Relaxed crystal structures

Na2TaAsO6 (Fm-3m), relaxed in r2SCAN:
{"group": "Fm-3m", "cell": {"a": 7.549}, "sites": [["Na", "8c", 0.25, 0.25, 0.25], ["As", "4a", 0, 0, 0], ["Ta", "4b", 0.5, 0.5, 0.5], ["O", "24e", 0.2402, 0, 0]]}
